Crystal record: Zr3AlS (Cmcm)

The starting structure is a guess, made by putting other elements into another crystal's structure, and relaxing or resizing it with learned potentials.

Our DFT code relaxed the cell in r2SCAN, with our DFT code's soft PAW datasets, plane waves to 500 eV, Gaussian smearing of 0.1 eV. A copy was also relaxed with the hybrid HSE06 (our DFT code) and PBEsol (our DFT code).

Computing times, on virtual CPUs of a shared AMD EPYC server
Method | k-points | One run
r2SCAN (our DFT code) | 10×10×4 | 2.1 min on 1 CPU
PBEsol (our DFT code) | 10×10×4 | 74 s on 1 CPU
OFR2 (VASP) | 10×10×4 | not given
r2SCAN+SOC (our DFT code) | 10×10×4 | 2.2 min on 4 CPUs
HSE06 (our DFT code) | 10×10×4 | 76 s on 12 CPUs
HSEsol (our DFT code) | 10×10×4 | 77 s on 12 CPUs
One run is the wall time to compute the 10-atom cell from scratch, at fixed geometry with those k-points, plus any analysis of its bands, orbitals and charges, which differs between methods.

The formation energy's elemental references include the S8 molecule. HSE06 tends to make a metal's bands too wide and its moments too large, so a GGA is often nearer to measurement. The density of states is a broadened average over interpolated bands, and can be 20% or more from the value at the Fermi level itself.

Formation energy (eV/atom): r2SCAN gives −1.004, HSE06 gives −1.011, PBEsol gives −0.952
Volume per atom (Å³): r2SCAN gives 20.17, HSE06 gives 19.93, PBEsol gives 19.59
Bulk modulus (GPa): r2SCAN gives 123, PBEsol gives 125
Density of states at E_F (states/eV per atom): r2SCAN gives 0.67, HSE06 gives 0.47, PBEsol gives 0.78
Shear modulus (GPa): r2SCAN gives 57, PBEsol gives 52
Debye temperature from elasticity (K): r2SCAN gives 395, PBEsol gives 376

It has no band gap in r2SCAN, and the states at the Fermi level are mainly Zr d. It has none in HSE06 or HSEsol either.

At 0 K, PBEsol finds no imaginary vibration at the zone centre.

The crystal is orthorhombic (Cmcm). Its primitive cell in POSCAR format:
Zr3AlS
1.0
1.7637 -6.0663 0
1.7637 6.0663 0
0 0 9.4257
Al S Zr
2 2 6
Direct
0.2581 0.7419 0.25
0.7419 0.2581 0.75
0 0 0
0 0 0.5
0.9417 0.0583 0.25
0.0583 0.9417 0.75
0.6461 0.3539 0.0521
0.3539 0.6461 0.9479
0.3539 0.6461 0.5521
0.6461 0.3539 0.4479